Relaxed structures from a DFT study of N on Se's site at the intrinsic stacking fault on (111) in ZnSe (F-43m)

They can include metastable forms and reference structures, such as a clean host or a free molecule. Learned potentials proposed many of the starting structures, and made any amorphous part.

A guest at one site (NSe95Zn96, charge -1), relaxed in r2SCAN:
192
Lattice="12.0207 -6.9402 0 0 13.8803 0 0 0 26.1967" pbc="T T T"
Se 8.014 0 2.441
Se 4.007 6.94 2.441
Se 6.02 -3.476 2.452
Se 10.019 -3.47 2.452
Se 0 0 2.452
Se 4.006 -0.002 2.452
Se 2.001 3.47 2.452
Se 6 3.464 2.452
Se 10.016 3.472 2.452
Se 8.015 6.938 2.452
Se 0 6.952 2.452
Se 2.004 10.412 2.452
Zn 8.024 -4.633 3.296
Zn 2.001 -1.156 3.289
Zn 6.012 -1.16 3.273
Zn 10.018 -1.154 3.273
Zn 0 2.311 3.288
Zn 3.997 2.307 3.296
Zn 8.01 2.313 3.273
Zn 2.002 5.786 3.273
Zn 6.008 5.781 3.273
Zn 10.019 5.784 3.289
Zn 0 9.265 3.296
Zn 4.01 9.253 3.273
Se 8.038 -4.641 5.749
Se 2.001 -1.156 5.738
Se 6.015 -1.162 5.722
Se 10.019 -1.15 5.721
Se 0 2.31 5.738
Se 3.983 2.299 5.749
Se 8.007 2.311 5.722
Se 2.002 5.79 5.722
Se 6.005 5.778 5.722
Se 10.02 5.785 5.738
Se 0 9.281 5.75
Se 4.013 9.251 5.722
Zn 10.044 -5.799 6.623
Zn 4.008 -2.314 6.553
Zn 8.021 -2.318 6.554
Zn 1.977 1.141 6.623
Zn 6.003 1.153 6.554
Zn 10.018 1.164 6.554
Zn 0 4.628 6.553
Zn 4 4.622 6.554
Zn 8.013 4.626 6.553
Zn 2.003 8.104 6.554
Zn 6.017 8.093 6.554
Zn 0 11.598 6.623
Se 4.009 -2.315 8.994
Se 8.027 -2.317 9
Se 6.002 1.147 9
Se 10.014 1.169 9
Se 0 4.628 8.993
Se 3.995 4.624 9
Se 8.013 4.625 8.993
Se 2.008 8.109 9
Se 6.02 8.087 9
Se 10.083 -5.821 9.069
Se 1.939 1.119 9.069
Se 0 11.642 9.069
Zn 6.014 -3.472 9.81
Zn 10.026 -3.494 9.836
Zn 3.983 0.005 9.836
Zn 8.014 0 9.828
Zn 1.996 3.446 9.836
Zn 6.008 3.468 9.811
Zn 10.034 3.488 9.836
Zn 0 6.943 9.81
Zn 4.008 6.94 9.828
Zn 8.038 6.944 9.836
Zn 1.987 10.428 9.836
Zn 0 0 10.311
Se 10.057 -3.562 12.281
Se 6.023 -3.477 12.265
N 0 0 12.274
Se 3.908 0.011 12.281
Se 8.015 0 12.284
Se 1.965 3.378 12.281
Se 5.999 3.463 12.265
Se 10.077 3.549 12.281
Se 4.008 6.94 12.283
Se 0.001 6.953 12.265
Se 8.113 6.951 12.281
Se 1.945 10.49 12.281
Zn 10.417 -6.014 12.926
Zn 1.604 0.926 12.926
Zn 0 12.028 12.926
Zn 4.002 -2.31 13.048
Zn 0.001 4.619 13.048
Zn 8.02 4.63 13.048
Zn 8.063 -2.354 13.069
Zn 5.952 1.134 13.069
Zn 10.028 1.218 13.069
Zn 3.959 4.586 13.069
Zn 6.07 8.074 13.069
Zn 1.994 8.158 13.069
Se 10.062 -5.809 15.458
Se 4.015 -2.318 15.526
Se 8.029 -2.322 15.537
Se 1.961 1.131 15.458
Se 5.998 1.149 15.537
Se 10.018 1.172 15.537
Se 0.001 4.635 15.525
Se 3.994 4.618 15.537
Se 8.008 4.622 15.525
Se 2.004 8.112 15.537
Se 6.025 8.089 15.537
Se 0.001 11.617 15.458
Zn 6.016 -3.473 16.34
Zn 10.037 -3.514 16.309
Zn 3.962 0.005 16.309
Zn 8.015 0 16.337
Zn 1.987 3.426 16.31
Zn 6.007 3.467 16.34
Zn 10.047 3.507 16.309
Zn 0.001 6.945 16.34
Zn 4.008 6.94 16.337
Zn 8.061 6.946 16.309
Zn 1.976 10.447 16.31
Zn 0.001 -0.001 16.386
Se 6.012 -3.471 18.806
Se 10.022 -3.479 18.788
Se 0.001 0 18.839
Se 3.999 0.001 18.788
Se 8.015 0 18.804
Se 2.001 3.461 18.788
Se 6.01 3.469 18.806
Se 10.024 3.477 18.788
Se 0.001 6.941 18.806
Se 4.008 6.94 18.804
Se 8.024 6.941 18.788
Se 1.999 10.417 18.788
Zn 8.02 -4.63 19.614
Zn 2.008 -1.159 19.628
Zn 6.003 -1.152 19.61
Zn 10.018 -1.166 19.61
Zn 0.001 2.318 19.628
Zn 4.002 2.31 19.615
Zn 8.023 2.318 19.61
Zn 2.004 5.774 19.61
Zn 6.02 5.788 19.61
Zn 10.014 5.781 19.628
Zn 0.001 9.26 19.615
Zn 4 9.258 19.61
Se 8.016 -4.628 22.08
Se 2.007 -1.159 22.092
Se 6.009 -1.157 22.078
Se 10.018 -1.159 22.078
Se 0.001 2.317 22.092
Se 4.006 2.312 22.08
Se 8.015 2.314 22.078
Se 2.004 5.782 22.078
Se 6.013 5.784 22.078
Se 10.015 5.781 22.092
Se 0.001 9.255 22.08
Se 4.006 9.254 22.078
Zn 10.017 -5.783 22.907
Zn 4.011 -2.315 22.909
Zn 8.014 -2.314 22.899
Zn 2.004 1.157 22.908
Zn 6.011 1.157 22.899
Zn 10.018 1.156 22.899
Zn 0.001 4.63 22.909
Zn 4.008 4.627 22.899
Zn 8.011 4.625 22.909
Zn 2.004 8.096 22.899
Zn 6.011 8.097 22.899
Zn 0 11.566 22.908
Se 10.017 -5.784 25.367
Se 4.011 -2.316 25.369
Se 8.015 -2.314 25.36
Se 2.004 1.157 25.368
Se 6.009 1.156 25.36
Se 10.017 1.158 25.36
Se 0 4.631 25.369
Se 4.006 4.626 25.36
Se 8.01 4.624 25.37
Se 2.004 8.098 25.36
Se 6.012 8.096 25.36
Se 0 11.567 25.368
Zn 6.016 -3.473 26.193
Zn 10.018 -3.47 26.193
Zn 0 0 26.194
Zn 4.007 -0.001 26.193
Zn 8.014 0 26.184
Zn 2.003 3.47 26.193
Zn 6.005 3.467 26.193
Zn 10.017 3.47 26.193
Zn 0 6.946 26.193
Zn 4.007 6.94 26.184
Zn 8.014 6.94 26.193
Zn 2.004 10.41 26.193

A guest at one site (NSe95Zn96, charge -1), relaxed in r2SCAN:
192
Lattice="12.0207 -6.9402 0 0 13.8803 0 0 0 26.1967" pbc="T T T"
Se 6.012 -3.471 2.441
Se 10.017 -3.47 2.435
Se 0 -0.001 2.439
Se 4.008 -0.001 2.439
Se 8.015 -0.002 2.441
Se 2.004 3.47 2.439
Se 6.012 3.47 2.435
Se 10.016 3.469 2.441
Se 0.001 6.941 2.441
Se 4.007 6.941 2.441
Se 8.014 6.938 2.441
Se 2.004 10.409 2.435
Zn 8.017 -4.628 3.268
Zn 6.011 -1.157 3.267
Zn 10.02 -1.159 3.268
Zn -0.001 2.313 3.264
Zn 4.009 2.313 3.264
Zn 8.012 2.312 3.268
Zn 2.004 5.782 3.267
Zn 6.009 5.781 3.268
Zn 10.018 5.783 3.267
Zn 0.001 9.256 3.268
Zn 4.007 9.255 3.268
Zn 2.004 12.722 3.264
Se 8.019 -4.631 5.723
Se 2.004 -1.157 5.72
Se 6.011 -1.158 5.721
Se 10.023 -1.16 5.723
Se 0 2.312 5.72
Se 4.007 2.312 5.72
Se 8.009 2.309 5.723
Se 2.004 5.783 5.721
Se 6.005 5.78 5.723
Se 10.017 5.782 5.721
Se 0 9.259 5.723
Se 4.007 9.259 5.723
Zn 8.015 -2.315 6.548
Zn 10.017 1.156 6.547
Zn 8.013 4.625 6.548
Zn 2.004 8.097 6.548
Zn 6.011 8.096 6.547
Zn 10.024 -5.788 6.561
Zn 4.007 -2.307 6.561
Zn 2.004 1.156 6.551
Zn 6.004 1.152 6.561
Zn 0.006 4.622 6.561
Zn 4.001 4.622 6.561
Zn 0 11.573 6.561
Se 10.033 -5.791 9.012
Se 4.004 -2.297 9.012
Se 8.013 -2.314 8.996
Se 5.994 1.149 9.012
Se 2.003 1.156 8.999
Se 10.017 1.156 8.997
Se 0.014 4.616 9.012
Se 3.993 4.615 9.012
Se 8.014 4.626 8.996
Se 2.003 8.095 8.996
Se 6.01 8.096 8.997
Se 0.002 11.583 9.012
Zn 6.005 -3.468 9.831
Zn 10.018 -3.471 9.832
Zn 8.008 0.003 9.831
Zn 6.009 3.469 9.832
Zn 10.022 3.472 9.831
Zn 0 6.933 9.831
Zn 4.007 6.933 9.831
Zn 8.019 6.943 9.831
Zn 2.003 10.41 9.832
Zn 0.025 0.014 9.896
Zn 3.982 0.013 9.897
Zn 2.003 3.441 9.897
Se 10.015 -3.469 12.278
Se 0.062 0.036 12.347
Se 3.944 0.036 12.347
Se 8.004 0.007 12.282
Se 12.019 -0.011 12.282
Se 2.003 3.397 12.348
Se 6.011 3.471 12.278
Se 10.027 3.474 12.282
Se 4.008 6.929 12.282
Se 8.023 6.947 12.282
Se 2.003 10.409 12.278
Se 5.999 10.414 12.282
Zn 10.04 -5.787 13.121
Zn 3.999 -2.291 13.121
Zn 8.012 -2.313 13.101
Zn 5.987 1.152 13.121
Zn 10.017 1.157 13.11
Zn 0.015 4.609 13.121
Zn 3.991 4.609 13.121
Zn 8.014 4.627 13.101
Zn 2.003 8.095 13.101
Zn 6.01 8.097 13.11
Zn 0.008 11.589 13.121
Zn 2.002 1.156 13.581
N 2.003 1.157 15.545
Se 10.116 -5.793 15.565
Se 8.003 -2.307 15.555
Se 3.966 -2.222 15.565
Se 5.912 1.147 15.565
Se 10.017 1.157 15.564
Se 0.058 4.547 15.565
Se 3.948 4.547 15.565
Se 8.024 4.634 15.555
Se 2.003 8.085 15.555
Se 6.01 8.097 15.564
Se 0.04 11.658 15.565
Zn 0.4 0.232 16.196
Zn 3.607 0.232 16.196
Zn 2.003 3.009 16.196
Zn 10.024 -3.473 16.336
Zn 5.96 -3.432 16.346
Zn 7.956 0.025 16.346
Zn 6.003 3.467 16.336
Zn 10.068 3.509 16.346
Zn 0.007 6.878 16.346
Zn 3.999 6.878 16.346
Zn 8.072 6.965 16.346
Zn 2.003 10.419 16.336
Se 0.039 0.023 18.718
Se 3.969 0.023 18.718
Se 2.004 3.426 18.718
Se 5.999 -3.464 18.808
Se 10.023 -3.472 18.809
Se 8.004 0.008 18.808
Se 6.006 3.468 18.809
Se 10.029 3.476 18.808
Se -0.001 6.928 18.808
Se 4.008 6.928 18.808
Se 8.025 6.948 18.808
Se 2.004 10.417 18.809
Zn 8.015 -4.614 19.612
Zn 10.008 -1.162 19.612
Zn 2.004 -1.126 19.605
Zn 5.96 -1.127 19.565
Zn 0.027 2.299 19.605
Zn 3.981 2.299 19.604
Zn 8.014 2.326 19.612
Zn 2.004 5.726 19.565
Zn 6.02 5.778 19.612
Zn 10.068 5.813 19.565
Zn 0.011 9.249 19.612
Zn 3.997 9.249 19.612
Se 5.998 -1.148 22.048
Se 2.004 5.769 22.048
Se 10.032 5.792 22.048
Se 8.012 -4.623 22.08
Se 2.004 -1.154 22.074
Se 10.014 -1.155 22.08
Se 0.002 2.313 22.074
Se 4.006 2.313 22.074
Se 8.017 2.317 22.08
Se 6.015 5.785 22.08
Se 0.002 9.25 22.08
Se 4.006 9.25 22.08
Zn 10.021 -5.783 22.887
Zn 4.007 -2.311 22.886
Zn 8 -2.304 22.881
Zn 2.004 1.157 22.892
Zn 6.009 1.157 22.886
Zn 10.018 1.157 22.895
Zn 0.002 4.625 22.886
Zn 4.006 4.625 22.886
Zn 8.03 4.636 22.88
Zn 2.004 8.08 22.88
Zn 6.011 8.097 22.895
Zn 0.002 11.57 22.886
Se 8.01 -2.31 25.349
Se 8.019 4.63 25.349
Se 2.004 8.091 25.349
Se 10.018 -5.784 25.353
Se 4.008 -2.313 25.353
Se 2.004 1.157 25.357
Se 6.012 1.156 25.353
Se 10.018 1.157 25.359
Se 0.001 4.627 25.353
Se 4.008 4.627 25.352
Se 6.011 8.097 25.36
Se 0 11.567 25.353
Zn 6.011 -3.469 26.178
Zn 10.015 -3.468 26.169
Zn 0.001 0 26.176
Zn 4.008 0 26.176
Zn 8.014 0 26.178
Zn 2.004 3.471 26.176
Zn 6.014 3.472 26.169
Zn 10.018 3.471 26.178
Zn 0.001 6.939 26.178
Zn 4.007 6.939 26.178
Zn 8.016 6.94 26.178
Zn 2.004 10.407 26.169

A guest at one site (NSe95Zn96, charge -1), relaxed in r2SCAN:
192
Lattice="12.0207 -6.9402 0 0 13.8803 0 0 0 26.1967" pbc="T T T"
Zn 6.014 -3.47 0.003
Zn 10.027 -3.476 0.025
Zn 0.002 0.001 0.016
Zn 4.005 0.001 0.016
Zn 8.016 -0.002 0.003
Zn 2.004 3.468 0.016
Zn 6.001 3.465 0.025
Zn 10.014 3.47 0.003
Zn 0.001 6.943 0.003
Zn 4.006 6.943 0.003
Zn 8.012 6.938 0.003
Zn 2.004 10.422 0.025
Se 6.016 -3.471 2.452
Se 10.041 -3.483 2.478
Se 0.003 0.002 2.465
Se 4.004 0.002 2.465
Se 8.017 -0.004 2.452
Se 2.004 3.467 2.465
Se 5.987 3.457 2.478
Se 10.012 3.469 2.452
Se 0.002 6.945 2.452
Se 4.005 6.945 2.452
Se 8.011 6.936 2.452
Se 2.004 10.437 2.478
Zn 8.02 -4.629 3.283
Zn 6.01 -1.156 3.286
Zn 10.023 -1.16 3.283
Zn 2.004 -1.125 3.349
Zn 0.027 2.298 3.349
Zn 3.98 2.298 3.35
Zn 8.008 2.311 3.283
Zn 2.004 5.783 3.286
Zn 6.006 5.78 3.283
Zn 10.018 5.784 3.286
Zn 0.001 9.26 3.283
Zn 4.007 9.26 3.283
Se 8.02 -4.63 5.729
Se 6.001 -1.151 5.726
Se 10.024 -1.159 5.729
Se 8.009 2.31 5.729
Se 2.004 5.773 5.726
Se 6.005 5.781 5.729
Se 10.027 5.789 5.726
Se 0 9.26 5.729
Se 4.008 9.26 5.729
Se 2.004 -1.079 5.796
Se 0.068 2.275 5.796
Se 3.94 2.275 5.796
Zn 8.005 -2.308 6.533
Zn 8.023 4.632 6.533
Zn 2.004 8.086 6.533
Zn 10.041 -5.764 6.559
Zn 12.016 -2.343 6.559
Zn 5.987 1.176 6.559
Zn 10.018 1.157 6.552
Zn 4.012 4.597 6.559
Zn 6.011 8.097 6.552
Zn 0.029 11.578 6.559
Zn 3.979 11.578 6.559
Zn 2.004 1.157 7.032
Se 10.117 -5.8 8.999
Se 8.006 -2.308 8.983
Se 3.972 -2.219 8.999
Se 5.912 1.14 8.998
N 2.004 1.157 8.993
Se 10.018 1.157 9.001
Se 0.064 4.55 8.999
Se 3.943 4.55 8.999
Se 8.022 4.632 8.983
Se 2.004 8.088 8.983
Se 6.011 8.097 9.001
Se 0.035 11.661 8.999
Zn 0.4 0.231 9.643
Zn 3.608 0.231 9.644
Zn 2.004 3.01 9.643
Zn 10.029 -3.477 9.761
Zn 5.965 -3.43 9.785
Zn 7.957 0.02 9.785
Zn 5.999 3.464 9.761
Zn 10.063 3.51 9.785
Zn 0.012 6.881 9.785
Zn 3.995 6.881 9.784
Zn 8.071 6.96 9.785
Zn 2.004 10.424 9.761
Se 10.012 -3.466 12.24
Se 0.044 0.025 12.175
Se 3.964 0.025 12.175
Se 2.004 3.42 12.175
Se 6.016 3.474 12.24
Se 2.004 10.404 12.24
Se 5.998 -3.462 12.253
Se 8.001 0.007 12.253
Se 10.03 3.478 12.253
Se 0 6.926 12.253
Se 4.007 6.926 12.253
Se 8.027 6.947 12.253
Zn 10.063 -5.79 13.03
Zn 3.99 -2.27 13.03
Zn 5.965 1.15 13.03
Zn 0.029 4.591 13.031
Zn 3.978 4.591 13.03
Zn 0.017 11.61 13.031
Zn 8.011 -2.312 13.061
Zn 2.004 1.157 13.109
Zn 10.017 1.157 13.06
Zn 8.017 4.629 13.061
Zn 2.004 8.094 13.061
Zn 6.011 8.097 13.06
Se 10.026 -5.788 15.515
Se 4.006 -2.304 15.515
Se 8.016 -2.315 15.533
Se 6.002 1.153 15.515
Se 10.017 1.157 15.532
Se 0.008 4.622 15.515
Se 3.999 4.622 15.515
Se 8.011 4.625 15.533
Se 2.004 8.1 15.533
Se 6.01 8.097 15.532
Se 0.001 11.576 15.515
Se 2.004 1.157 15.567
Zn 6.005 -3.465 16.341
Zn 10.026 -3.475 16.336
Zn 8.007 0.003 16.341
Zn 6.001 3.465 16.336
Zn 10.023 3.475 16.341
Zn 0.001 6.933 16.341
Zn 4.006 6.933 16.341
Zn 8.021 6.943 16.341
Zn 2.004 10.421 16.336
Zn 4.011 -0.002 16.359
Zn 2.004 3.475 16.359
Zn 12.017 6.938 16.359
Se 6.01 -3.469 18.807
Se 10.019 -3.471 18.804
Se 4.01 -0.002 18.821
Se 8.012 0 18.808
Se 2.003 3.474 18.821
Se 6.008 3.469 18.804
Se 10.018 3.471 18.807
Se 0.001 6.939 18.808
Se 4.006 6.939 18.807
Se 8.015 6.94 18.808
Se 12.018 6.939 18.821
Se 2.003 10.413 18.804
Zn 8.015 -4.626 19.627
Zn 2.003 -1.158 19.636
Zn 6.014 -1.158 19.638
Zn 10.017 -1.158 19.627
Zn -0.001 2.314 19.636
Zn 4.008 2.314 19.636
Zn 8.013 2.314 19.627
Zn 2.003 5.787 19.638
Zn 6.01 5.782 19.627
Zn 10.014 5.782 19.638
Zn 0.001 9.254 19.627
Zn 4.006 9.254 19.627
Se 8.016 -4.627 22.088
Se 2.003 -1.157 22.096
Se 6.014 -1.159 22.099
Se 10.019 -1.158 22.088
Se -0.001 2.314 22.096
Se 4.007 2.314 22.096
Se 8.012 2.313 22.088
Se 2.003 5.788 22.099
Se 6.009 5.782 22.088
Se 10.014 5.781 22.099
Se 0 9.255 22.088
Se 4.007 9.255 22.088
Zn 10.017 -5.784 22.922
Zn 4.007 -2.313 22.922
Zn 8.019 -2.316 22.922
Zn 2.004 1.157 22.921
Zn 6.011 1.157 22.922
Zn 10.017 1.157 22.912
Zn 0 4.627 22.922
Zn 4.007 4.627 22.922
Zn 8.009 4.624 22.922
Zn 2.004 8.103 22.922
Zn 6.01 8.097 22.912
Zn 0 11.567 22.922
Se 10.019 -5.785 25.377
Se 4.008 -2.312 25.377
Se 8.024 -2.319 25.378
Se 2.004 1.157 25.375
Se 6.009 1.155 25.377
Se 10.017 1.157 25.367
Se 0.002 4.627 25.377
Se 4.005 4.627 25.377
Se 8.004 4.621 25.378
Se 2.004 8.108 25.378
Se 6.01 8.097 25.367
Se -0.001 11.569 25.377

A guest at one site (NSe95Zn96, charge -1), relaxed in r2SCAN:
192
Lattice="12.0207 -6.9402 0 0 13.8803 0 0 0 26.1967" pbc="T T T"
Zn 10.012 -3.499 0.016
Zn 3.984 0.021 0.016
Zn 8.014 0.001 0.007
Zn 2.01 3.442 0.016
Zn 10.046 3.481 0.016
Zn 4.007 6.941 0.007
Zn 8.037 6.961 0.016
Zn 1.975 10.421 0.016
Zn 0 0.002 0.48
Se 6.003 -3.464 2.444
N 0 0.002 2.44
Se 6.018 3.476 2.444
Se 0 6.933 2.445
Se 10.079 -3.546 2.456
Se 3.909 -0.014 2.456
Se 8.014 0.002 2.456
Se 1.942 3.394 2.456
Se 10.054 3.564 2.456
Se 4.007 6.942 2.456
Se 8.112 6.927 2.456
Se 1.967 10.505 2.456
Zn 1.604 -0.924 3.088
Zn 0 1.855 3.088
Zn 10.417 6.016 3.088
Zn 8.026 -4.632 3.222
Zn 10.027 -1.215 3.235
Zn 5.954 -1.133 3.235
Zn 3.995 2.308 3.222
Zn 8.061 2.353 3.235
Zn 1.994 5.725 3.235
Zn 6.068 5.807 3.235
Zn 0 9.269 3.222
Zn 3.96 9.293 3.235
Se 1.965 -1.133 5.609
Se 0 2.271 5.61
Se 10.055 5.807 5.609
Se 8.02 -4.629 5.697
Se 10.017 -1.167 5.699
Se 6 -1.149 5.698
Se 4.001 2.312 5.697
Se 8.024 2.32 5.698
Se 2.004 5.773 5.699
Se 6.02 5.791 5.698
Se 0 9.262 5.697
Se 3.996 9.261 5.698
Zn 10.043 -5.797 6.495
Zn 3.957 -2.283 6.456
Zn 8.005 -2.319 6.502
Zn 1.978 1.143 6.495
Zn 6.009 1.17 6.502
Zn 10.028 1.154 6.502
Zn 0 4.571 6.457
Zn 4.016 4.622 6.502
Zn 8.063 4.657 6.456
Zn 1.993 8.094 6.502
Zn 6.012 8.11 6.502
Zn 0 11.598 6.495
Se 3.993 -2.304 8.94
Se 0 4.613 8.94
Se 8.027 4.636 8.94
Se 10.019 -5.783 8.964
Se 8.01 -2.312 8.969
Se 2.002 1.157 8.964
Se 6.012 1.161 8.969
Se 10.019 1.155 8.969
Se 4.01 4.628 8.969
Se 2.002 8.095 8.969
Se 6.008 8.101 8.969
Se 0 11.57 8.964
Zn 5.996 -3.46 9.776
Zn 10.019 -3.471 9.782
Zn 0 0.001 9.788
Zn 4.004 0.001 9.782
Zn 8.014 0.001 9.788
Zn 2.002 3.469 9.782
Zn 6.025 3.48 9.776
Zn 10.018 3.474 9.782
Zn 0 6.925 9.776
Zn 4.007 6.942 9.788
Zn 8.017 6.942 9.782
Zn 2.002 10.414 9.782
Se 6.006 -3.467 12.249
Se 6.015 3.474 12.249
Se 0 6.936 12.249
Se 10.017 -3.469 12.254
Se 0 0.001 12.258
Se 4.007 0 12.254
Se 8.014 0.001 12.258
Se 2.003 3.471 12.254
Se 10.017 3.471 12.254
Se 4.007 6.941 12.258
Se 8.013 6.941 12.254
Se 2.004 10.411 12.254
Zn 10.016 -5.782 13.083
Zn 4.006 -2.312 13.087
Zn 8.012 -2.314 13.08
Zn 2.004 1.158 13.083
Zn 6.009 1.16 13.08
Zn 10.02 1.157 13.08
Zn 0 4.626 13.087
Zn 4.009 4.626 13.08
Zn 8.015 4.628 13.087
Zn 2.001 8.097 13.08
Zn 6.011 8.1 13.08
Zn 0 11.567 13.083
Se 10.017 -5.783 15.548
Se 8.014 -2.314 15.546
Se 2.003 1.157 15.548
Se 6.009 1.157 15.546
Se 10.018 1.158 15.546
Se 4.006 4.626 15.546
Se 2.002 8.098 15.546
Se 6.012 8.097 15.546
Se 0 11.567 15.548
Se 4.008 -2.314 15.552
Se 0 4.629 15.552
Se 8.012 4.626 15.552
Zn 6.013 -3.472 16.379
Zn 10.017 -3.47 16.378
Zn 0 0 16.377
Zn 4.006 0.001 16.378
Zn 8.014 0 16.371
Zn 2.004 3.47 16.378
Zn 6.007 3.469 16.379
Zn 10.018 3.471 16.378
Zn 0 6.944 16.379
Zn 4.007 6.941 16.371
Zn 8.014 6.941 16.378
Zn 2.003 10.411 16.378
Se 6.019 -3.475 18.834
Se 10.019 -3.47 18.833
Se 0 0 18.831
Se 4.005 -0.001 18.833
Se 8.014 0 18.824
Se 2.002 3.47 18.833
Se 6.002 3.465 18.834
Se 10.017 3.472 18.833
Se 4.007 6.94 18.824
Se 8.015 6.939 18.833
Se 0 6.95 18.834
Se 2.004 10.412 18.833
Zn 8.023 -4.632 19.677
Zn 2.001 -1.155 19.669
Zn 6.012 -1.158 19.657
Zn 10.018 -1.154 19.657
Zn 0 2.311 19.669
Zn 3.998 2.308 19.677
Zn 8.012 2.314 19.657
Zn 2.002 5.786 19.657
Zn 6.009 5.782 19.656
Zn 10.02 5.785 19.669
Zn 0 9.264 19.677
Zn 4.009 9.254 19.657
Se 8.037 -4.639 22.13
Se 2.001 -1.155 22.118
Se 6.013 -1.16 22.105
Se 10.019 -1.152 22.105
Se 0 2.311 22.118
Se 3.985 2.301 22.13
Se 8.009 2.313 22.105
Se 2.002 5.788 22.105
Se 6.008 5.78 22.105
Se 10.02 5.785 22.118
Se 0 9.28 22.13
Se 4.012 9.253 22.105
Zn 4.006 -2.312 22.941
Zn 8.018 -2.317 22.936
Zn 6.005 1.155 22.936
Zn 10.019 1.163 22.936
Zn 0 4.626 22.941
Zn 4.003 4.623 22.936
Zn 8.015 4.628 22.941
Zn 2.002 8.103 22.936
Zn 6.016 8.095 22.936
Zn 10.044 -5.798 23.001
Zn 1.977 1.142 23.001
Zn 0 11.598 23.001
Se 10.083 -5.821 25.447
Se 3.998 -2.307 25.382
Se 8.019 -2.315 25.382
Se 1.938 1.12 25.447
Se 6.005 1.155 25.382
Se 10.018 1.164 25.382
Se 0 4.617 25.382
Se 4.002 4.625 25.382
Se 8.023 4.633 25.382
Se 2.004 8.104 25.382
Se 6.016 8.095 25.382
Se 0 11.644 25.447
Zn 6.001 -3.464 26.191
Zn 6.02 3.476 26.191
Zn 0 6.931 26.191
